Relaxed structures from a DFT study of Si on Ge's site at the 90° Shockley partial in Ge (Fd-3m)

They can include metastable forms and reference structures, such as a clean host or a free molecule. Learned potentials proposed many of the starting structures, and made any amorphous part.

The defect in the dipole's cell (Ge575Si), relaxed in r2SCAN:
576
Lattice="19.6782 -19.7375 0.0104 21.9969 19.7375 -0.0297 0 0 16.0607" pbc="T T T"
Ge 20.504 -16.855 0.015
Ge 22.785 -16.017 0.013
Ge 15.736 -13.564 0.012
Ge 22.695 -13.559 0.009
Ge 18.055 -12.736 0.013
Ge 24.974 -12.692 0.006
Ge 11.009 -10.297 0.016
Ge 18.023 -10.268 0.009
Ge 24.948 -10.25 0.003
Ge 20.345 -9.449 0.007
Ge 20.377 -6.986 0.007
Ge 27.269 -6.993 -0.007
Ge 15.733 -6.159 0.002
Ge 22.702 -6.162 0.003
Ge 29.573 -6.183 0.011
Ge 8.612 -6.145 0.009
Ge 15.836 -3.689 0.002
Ge 22.815 -3.701 0
Ge 29.592 -3.732 -0.01
Ge 3.828 -2.878 0.021
Ge 18.209 -2.879 0.001
Ge 18.522 -0.426 0.009
Ge 1.127 0.415 0.031
Ge 20.857 0.418 -0.011
Ge 35.526 2.819 0.004
Ge 7.673 2.918 -0.005
Ge 21.152 2.871 0.001
Ge 14.357 3.02 0.016
Ge 30.622 3.583 0.038
Ge 23.5 3.701 0
Ge 37.828 3.707 -0.005
Ge 16.66 3.766 0.003
Ge 30.651 6.086 0.014
Ge 16.72 6.202 0.006
Ge 23.609 6.163 -0.001
Ge 32.999 6.934 -0.011
Ge 19.026 7.007 -0.002
Ge 25.952 6.972 0.001
Ge 25.983 9.442 -0.003
Ge 12.158 9.459 -0.015
Ge 19.047 9.455 0.001
Ge 14.458 10.255 0.022
Ge 21.35 10.281 -0.007
Ge 28.316 10.259 0.009
Ge 21.314 12.739 -0.01
Ge 28.29 12.737 -0.005
Ge 16.719 13.507 -0.016
Ge 23.619 13.563 -0.011
Ge 23.522 16.024 -0.013
Ge 18.893 16.834 -0.016
Ge 31.91 -2.984 0.146
Ge 3.493 -0.414 0.082
Ge 7.95 0.449 0.072
Ge 14.432 12.687 0.056
Ge 13.925 0.642 0.274
Ge 32.48 -0.643 0.681
Ge 11.605 0.649 1.304
Ge 34.79 -0.632 1.722
Ge 11.043 3.002 1.841
Ge 12.199 -6.083 1.943
Ge 12.235 -3.577 1.875
Ge 24.34 0.406 1.938
Ge 8.716 7.068 1.937
Ge 17.047 -16.854 2.022
Ge 19.34 -16.014 2.024
Ge 19.235 -13.557 2.018
Ge 26.124 -13.526 1.998
Ge 14.506 -12.795 2.018
Ge 21.538 -12.731 2.015
Ge 14.503 -10.298 2.01
Ge 21.504 -10.273 2.011
Ge 28.376 -10.247 1.981
Ge 16.842 -9.463 2.019
Ge 30.688 -9.489 1.998
Ge 9.839 -9.438 2.025
Ge 23.807 -9.438 2.012
Ge 30.679 -7.069 2.004
Ge 16.877 -6.983 2.021
Ge 23.836 -6.986 2.01
Ge 9.845 -6.927 2.012
Ge 19.223 -6.169 2.017
Ge 26.145 -6.168 2.002
Ge 5.033 -3.689 2.034
Ge 19.333 -3.702 2.019
Ge 26.237 -3.714 2.004
Ge 35.215 -3.021 2.006
Ge 21.684 -2.875 2.006
Ge 28.55 -2.912 2.03
Ge 7.355 -2.827 2.043
Ge 14.68 -2.816 1.987
Ge 21.968 -0.42 1.99
Ge 28.806 -0.449 1.96
Ge 17.492 0.424 2.039
Ge 39.366 0.419 1.986
Ge 4.264 2.886 2.014
Ge 17.718 2.881 2.015
Ge 24.659 2.859 1.994
Ge 34.173 3.53 2
Ge 27.055 3.64 1.988
Ge 20.041 3.706 2.011
Ge 6.508 3.769 1.98
Ge 13.271 3.899 1.997
Ge 27.13 6.123 1.995
Ge 34.161 6.052 1.993
Ge 20.145 6.163 2.007
Ge 13.298 6.305 2.01
Ge 29.492 6.919 2.038
Ge 15.608 7.035 2.014
Ge 22.466 6.994 2.005
Ge 29.508 9.424 2.014
Ge 15.61 9.463 2.025
Ge 22.499 9.456 2.004
Ge 17.903 10.281 2.008
Ge 24.821 10.278 2.002
Ge 17.864 12.724 2.006
Ge 24.795 12.746 2
Ge 20.151 13.555 2
Ge 27.115 13.579 2.003
Ge 20.05 16.005 1.991
Ge 22.329 16.846 1.992
Ge 22.015 19.309 2.002
Ge 32.968 -6.28 2.1
Ge 15.178 -0.384 2.085
Ge 4.668 0.434 2.088
Ge 31.712 2.761 2.114
Ge 32.947 -3.856 2.156
Ge 7.083 -0.356 2.196
Ge 31.1 0.354 2.416
Ge 11.741 -0.356 3.608
Ge 35.757 0.351 3.826
Ge 11.132 -2.765 3.91
Ge 38.172 -0.439 3.935
Ge 27.664 0.38 3.939
Ge 9.886 3.855 3.861
Ge 9.872 6.278 3.921
Ge 20.513 -16.851 4.031
Ge 22.791 -16.01 4.031
Ge 15.728 -13.584 4.021
Ge 22.691 -13.559 4.023
Ge 18.048 -12.751 4.023
Ge 24.978 -12.728 4.016
Ge 11.007 -10.304 4.028
Ge 18.022 -10.283 4.021
Ge 24.939 -10.284 4.015
Ge 20.344 -9.46 4.019
Ge 27.231 -9.465 3.997
Ge 13.336 -9.429 4.009
Ge 20.378 -6.998 4.018
Ge 27.234 -7.038 4.008
Ge 13.352 -6.924 3.985
Ge 29.543 -6.306 4.011
Ge 22.698 -6.166 4.016
Ge 8.683 -6.057 4.031
Ge 15.715 -6.13 4.027
Ge 29.57 -3.901 4.019
Ge 36.33 -3.772 4.041
Ge 22.803 -3.709 4.012
Ge 15.792 -3.648 4.034
Ge 8.67 -3.534 4.023
Ge 3.798 -2.888 4.031
Ge 18.188 -2.863 4.028
Ge 25.125 -2.885 4.008
Ge 3.474 -0.424 4.037
Ge 25.35 -0.428 3.985
Ge 1.147 0.424 4.01
Ge 20.875 0.416 4.033
Ge 28.164 2.811 4.037
Ge 35.487 2.823 3.98
Ge 14.293 2.91 3.981
Ge 21.166 2.871 4.014
Ge 7.621 3.017 4.014
Ge 16.606 3.712 4.018
Ge 23.515 3.698 4.003
Ge 37.809 3.684 3.989
Ge 16.698 6.166 4.02
Ge 23.622 6.165 4.006
Ge 32.999 6.923 4.011
Ge 19.008 6.984 4.013
Ge 25.968 6.976 4.001
Ge 12.159 7.075 4.013
Ge 19.036 9.435 4.011
Ge 12.15 9.495 4.019
Ge 26.002 9.457 4.003
Ge 14.465 10.246 4.04
Ge 21.339 10.27 4.012
Ge 28.341 10.293 4.013
Ge 21.304 12.727 4.008
Ge 28.338 12.79 4.005
Ge 16.716 13.523 4.024
Ge 23.607 13.552 4.005
Ge 23.501 16.009 3.999
Ge 18.897 16.847 3.997
Ge 18.502 -0.41 4.086
Ge 14.035 0.447 4.064
Ge 30.609 3.573 4.149
Ge 30.645 6.078 4.081
Ge 14.446 12.668 4.074
Ge 31.798 -3.004 4.181
Ge 8.049 0.628 4.3
Ge 31.236 -0.652 4.72
Ge 10.359 0.64 5.342
Ge 28.917 -0.647 5.75
Ge 39.348 0.409 5.941
Ge 10.921 2.982 5.87
Ge 17.017 -16.865 6.032
Ge 19.32 -16.029 6.036
Ge 19.224 -13.568 6.034
Ge 26.123 -13.51 6.038
Ge 14.553 -12.742 6.028
Ge 21.528 -12.743 6.032
Ge 14.528 -10.263 6.014
Ge 21.492 -10.285 6.03
Ge 28.384 -10.258 6
Ge 23.796 -9.458 6.022
Ge 30.683 -9.46 6.036
Ge 9.838 -9.445 6.037
Ge 16.861 -9.447 6.026
Ge 16.892 -6.977 6.022
Ge 23.816 -7.01 6.024
Ge 30.677 -7.039 6.044
Ge 9.844 -6.939 6.034
Ge 19.234 -6.167 6.025
Ge 26.122 -6.205 6.017
Ge 12.193 -6.091 6.01
Ge 26.183 -3.769 6.02
Ge 5.015 -3.711 6.028
Ge 19.344 -3.705 6.024
Ge 12.223 -3.588 5.985
Ge 28.485 -3.025 6.005
Ge 21.691 -2.874 6.022
Ge 35.168 -2.921 6.028
Ge 7.317 -2.823 6.019
Ge 34.891 -0.453 5.952
Ge 21.986 -0.422 6.034
Ge 24.32 0.422 6.014
Ge 4.27 2.899 6.028
Ge 17.705 2.874 6.028
Ge 24.635 2.875 6.022
Ge 13.231 3.745 5.998
Ge 20.038 3.698 6.019
Ge 27.009 3.684 6.022
Ge 34.315 3.663 6.026
Ge 6.52 3.792 6.042
Ge 34.231 6.14 6.015
Ge 13.265 6.192 6.005
Ge 20.143 6.159 6.02
Ge 27.111 6.153 6.022
Ge 8.731 7.047 5.956
Ge 15.573 6.991 6.028
Ge 22.468 6.983 6.015
Ge 15.592 9.431 6.044
Ge 22.499 9.445 6.016
Ge 29.498 9.45 6.03
Ge 17.894 10.248 6.019
Ge 24.822 10.263 6.014
Ge 17.867 12.69 6.016
Ge 24.789 12.731 6.01
Ge 20.146 13.555 6.013
Ge 27.107 13.56 6.011
Ge 20.054 16.013 6.009
Ge 22.336 16.851 6.008
Ge 22.036 19.318 5.981
Ge 32.976 -6.266 6.088
Ge 32.951 -3.845 6.142
Ge 14.636 -2.814 6.067
Ge 6.803 -0.385 6.129
Ge 4.5 0.431 6.068
Ge 17.322 0.429 6.095
Ge 31.992 2.798 6.138
Ge 29.466 6.961 6.054
Ge 14.895 -0.346 6.203
Ge 32.613 0.386 6.435
Ge 10.229 -0.39 7.62
Ge 10.852 -2.802 7.916
Ge 27.947 0.341 7.851
Ge 36.039 0.38 7.925
Ge 9.889 3.842 7.911
Ge 20.504 -16.856 8.045
Ge 22.785 -16.018 8.044
Ge 15.736 -13.565 8.043
Ge 22.695 -13.56 8.04
Ge 18.054 -12.736 8.044
Ge 24.974 -12.693 8.037
Ge 11.009 -10.297 8.047
Ge 18.022 -10.269 8.04
Ge 24.947 -10.251 8.033
Ge 13.346 -9.455 8.024
Ge 20.344 -9.45 8.038
Ge 27.249 -9.433 8.008
Ge 13.379 -6.966 8.001
Ge 20.376 -6.987 8.038
Ge 27.268 -6.993 8.025
Ge 15.733 -6.159 8.033
Ge 22.7 -6.163 8.034
Ge 29.575 -6.192 8.047
Ge 8.613 -6.145 8.039
Ge 36.319 -3.796 8.012
Ge 8.528 -3.668 8.028
Ge 15.837 -3.689 8.033
Ge 22.807 -3.702 8.035
Ge 18.211 -2.879 8.033
Ge 25.138 -2.878 8.025
Ge 18.523 -0.426 8.04
Ge 25.52 -0.433 7.958
Ge 38.342 -0.436 7.986
Ge 20.857 0.417 8.02
Ge 28.209 2.809 7.987
Ge 35.526 2.819 8.034
Ge 7.672 2.918 8.025
Ge 21.153 2.87 8.032
Ge 14.357 3.021 8.046
Ge 23.5 3.701 8.03
Ge 37.828 3.707 8.026
Ge 16.66 3.766 8.033
Ge 30.651 6.086 8.045
Ge 16.72 6.202 8.036
Ge 23.61 6.162 8.029
Ge 9.864 6.264 7.965
Ge 32.999 6.934 8.02
Ge 12.162 7.04 8.009
Ge 19.026 7.007 8.028
Ge 25.953 6.97 8.033
Ge 25.983 9.44 8.029
Ge 12.157 9.461 8.017
Ge 19.046 9.455 8.031
Ge 21.35 10.281 8.023
Ge 28.316 10.258 8.04
Ge 21.314 12.738 8.02
Ge 28.29 12.737 8.026
Ge 16.718 13.507 8.015
Ge 23.619 13.563 8.019
Ge 23.522 16.024 8.017
Ge 18.892 16.834 8.015
Ge 29.61 -3.747 8.059
Ge 3.828 -2.878 8.05
Ge 3.493 -0.414 8.112
Ge 1.127 0.415 8.061
Ge 7.95 0.449 8.102
Ge 30.622 3.582 8.07
Ge 14.457 10.256 8.053
Ge 14.431 12.688 8.087
Ge 31.92 -2.985 8.184
Ge 13.925 0.643 8.304
Ge 32.481 -0.644 8.714
Ge 11.605 0.649 9.334
Ge 34.792 -0.631 9.754
Ge 12.235 -3.577 9.905
Ge 11.043 3.002 9.871
Ge 19.235 -13.557 10.048
Ge 26.124 -13.526 10.029
Ge 14.505 -12.795 10.049
Ge 21.538 -12.731 10.045
Ge 14.503 -10.298 10.041
Ge 21.504 -10.274 10.042
Ge 28.376 -10.248 10.012
Ge 16.842 -9.463 10.05
Ge 30.688 -9.49 10.034
Ge 23.807 -9.438 10.042
Ge 30.68 -7.07 10.042
Ge 23.835 -6.987 10.041
Ge 9.845 -6.928 10.043
Ge 19.223 -6.169 10.048
Ge 26.145 -6.169 10.034
Ge 12.199 -6.083 9.973
Ge 26.237 -3.715 10.036
Ge 35.217 -3.02 10.041
Ge 21.684 -2.875 10.043
Ge 14.68 -2.816 10.017
Ge 28.805 -0.452 9.991
Ge 21.968 -0.42 10.021
Ge 24.34 0.406 9.968
Ge 39.367 0.419 10.017
Ge 4.264 2.886 10.045
Ge 17.718 2.881 10.045
Ge 24.659 2.859 10.025
Ge 34.173 3.529 10.031
Ge 27.055 3.638 10.023
Ge 20.041 3.706 10.041
Ge 6.508 3.769 10.01
Ge 13.272 3.899 10.027
Ge 27.13 6.122 10.029
Ge 34.16 6.051 10.023
Ge 20.145 6.163 10.037
Ge 13.298 6.304 10.04
Ge 15.608 7.035 10.044
Ge 22.466 6.994 10.035
Ge 8.716 7.068 9.967
Ge 29.508 9.424 10.045
Ge 22.499 9.456 10.034
Ge 17.903 10.281 10.038
Ge 24.821 10.278 10.032
Ge 17.864 12.724 10.036
Ge 24.795 12.746 10.03
Ge 20.151 13.555 10.03
Ge 27.115 13.579 10.033
Ge 20.05 16.005 10.021
Ge 22.329 16.846 10.022
Ge 22.016 19.309 10.032
Ge 17.047 -16.854 10.052
Ge 19.341 -16.014 10.054
Ge 9.839 -9.438 10.056
Ge 16.877 -6.983 10.052
Ge 32.968 -6.281 10.133
Ge 5.033 -3.689 10.064
Ge 19.333 -3.702 10.053
Ge 28.549 -2.914 10.08
Ge 7.355 -2.827 10.073
Ge 15.178 -0.384 10.115
Ge 4.668 0.434 10.118
Ge 17.492 0.424 10.069
Ge 31.712 2.758 10.146
Ge 29.492 6.918 10.069
Ge 15.61 9.463 10.055
Ge 32.95 -3.859 10.194
Ge 7.083 -0.356 10.227
Ge 31.097 0.35 10.449
Ge 11.741 -0.357 11.638
Ge 11.131 -2.765 11.94
Ge 35.758 0.351 11.857
Ge 9.886 3.854 11.892
Ge 24.978 -12.727 12.047
Ge 24.94 -10.283 12.045
Ge 20.345 -9.459 12.05
Ge 27.232 -9.466 12.028
Ge 13.336 -9.429 12.039
Ge 20.379 -6.997 12.049
Ge 27.234 -7.039 12.04
Ge 13.352 -6.924 12.016
Ge 29.54 -6.3 12.046
Ge 22.699 -6.165 12.047
Ge 22.811 -3.709 12.047
Ge 25.135 -2.885 12.045
Ge 25.349 -0.428 12.015
Ge 38.173 -0.439 11.966
Ge 1.148 0.424 12.041
Ge 27.665 0.371 11.975
Ge 35.488 2.823 12.011
Ge 14.293 2.909 12.011
Ge 21.165 2.871 12.044
Ge 7.621 3.016 12.044
Ge 16.606 3.712 12.048
Ge 23.514 3.698 12.033
Ge 37.81 3.685 12.02
Ge 16.698 6.166 12.05
Ge 23.622 6.165 12.036
Ge 9.872 6.278 11.951
Ge 32.999 6.922 12.042
Ge 19.008 6.984 12.043
Ge 25.968 6.978 12.032
Ge 12.159 7.073 12.044
Ge 19.036 9.435 12.041
Ge 26.002 9.458 12.034
Ge 21.339 10.27 12.042
Ge 28.341 10.293 12.043
Ge 21.305 12.727 12.038
Ge 28.338 12.791 12.035
Ge 23.607 13.552 12.035
Ge 23.502 16.01 12.029
Ge 18.9 16.847 12.028
Ge 20.513 -16.851 12.061
Ge 22.792 -16.009 12.062
Ge 15.728 -13.584 12.051
Ge 22.691 -13.558 12.053
Ge 18.049 -12.75 12.053
Ge 11.007 -10.304 12.058
Ge 18.023 -10.283 12.052
Ge 8.683 -6.056 12.061
Ge 15.715 -6.13 12.057
Ge 29.554 -3.892 12.085
Ge 36.333 -3.773 12.073
Ge 15.79 -3.648 12.065
Ge 8.67 -3.534 12.054
Ge 3.799 -2.888 12.061
Ge 18.186 -2.863 12.06
Ge 3.475 -0.424 12.067
Ge 18.502 -0.41 12.116
Ge 14.035 0.447 12.094
Ge 20.875 0.416 12.064
Ge 28.166 2.804 12.072
Ge 30.645 6.078 12.111
Ge 12.152 9.492 12.051
Ge 14.465 10.245 12.071
Ge 14.448 12.666 12.106
Ge 16.718 13.523 12.055
Ge 31.793 -3.008 12.217
Ge 30.61 3.572 12.181
Ge 8.049 0.628 12.33
Ge 31.23 -0.659 12.755
Ge 10.359 0.64 13.372
Ge 28.906 -0.684 13.783
Ge 10.921 2.982 13.9
Ge 14.528 -10.263 14.044
Ge 28.384 -10.259 14.031
Ge 26.13 -6.194 14.047
Ge 12.193 -6.091 14.04
Ge 26.229 -3.754 14.05
Ge 12.222 -3.588 14.015
Si 28.495 -3.022 14.031
Ge 7.317 -2.823 14.05
Ge 34.889 -0.454 13.981
Ge 24.32 0.422 14.045
Ge 39.349 0.41 13.972
Ge 13.232 3.743 14.028
Ge 20.037 3.698 14.049
Ge 34.231 6.14 14.045
Ge 13.266 6.189 14.036
Ge 20.143 6.16 14.05
Ge 8.732 7.047 13.986
Ge 22.468 6.983 14.046
Ge 22.499 9.445 14.046
Ge 24.821 10.264 14.044
Ge 17.868 12.689 14.046
Ge 24.789 12.732 14.04
Ge 20.147 13.555 14.044
Ge 27.107 13.56 14.041
Ge 20.056 16.013 14.04
Ge 22.338 16.851 14.038
Ge 22.037 19.318 14.012
Ge 17.018 -16.864 14.063
Ge 19.321 -16.028 14.067
Ge 19.225 -13.567 14.065
Ge 26.123 -13.51 14.069
Ge 14.554 -12.742 14.058
Ge 21.53 -12.74 14.063
Ge 21.496 -10.282 14.061
Ge 23.8 -9.452 14.052
Ge 30.683 -9.461 14.067
Ge 9.838 -9.445 14.067
Ge 16.861 -9.447 14.056
Ge 16.892 -6.977 14.053
Ge 23.823 -7.003 14.055
Ge 30.677 -7.041 14.074
Ge 9.844 -6.939 14.065
Ge 32.976 -6.268 14.118
Ge 19.234 -6.166 14.055
Ge 5.015 -3.711 14.058
Ge 19.345 -3.705 14.054
Ge 21.693 -2.873 14.053
Ge 35.169 -2.922 14.058
Ge 14.634 -2.814 14.098
Ge 21.986 -0.421 14.065
Ge 4.5 0.432 14.098
Ge 17.321 0.429 14.126
Ge 4.27 2.899 14.058
Ge 17.705 2.874 14.058
Ge 24.635 2.874 14.052
Ge 27.008 3.684 14.052
Ge 34.316 3.664 14.056
Ge 6.52 3.793 14.073
Ge 27.111 6.154 14.052
Ge 15.573 6.99 14.059
Ge 29.465 6.961 14.084
Ge 15.593 9.43 14.075
Ge 29.498 9.45 14.06
Ge 17.895 10.247 14.05
Ge 32.953 -3.846 14.173
Ge 6.803 -0.385 14.159
Ge 14.895 -0.346 14.233
Ge 31.993 2.799 14.168
Ge 32.609 0.385 14.464
Ge 10.229 -0.39 15.651
Ge 10.851 -2.802 15.946
Ge 27.947 0.335 15.878
Ge 9.889 3.842 15.942
Ge 27.249 -9.432 16.038
Ge 13.378 -6.966 16.031
Ge 36.321 -3.796 16.041
Ge 25.149 -2.878 16.049
Ge 25.52 -0.433 15.99
Ge 38.341 -0.436 16.015
Ge 36.037 0.381 15.954
Ge 28.211 2.805 16.013
Ge 9.865 6.264 15.995
Ge 12.163 7.038 16.039
Ge 13.346 -9.455 16.055
Ge 8.528 -3.668 16.059
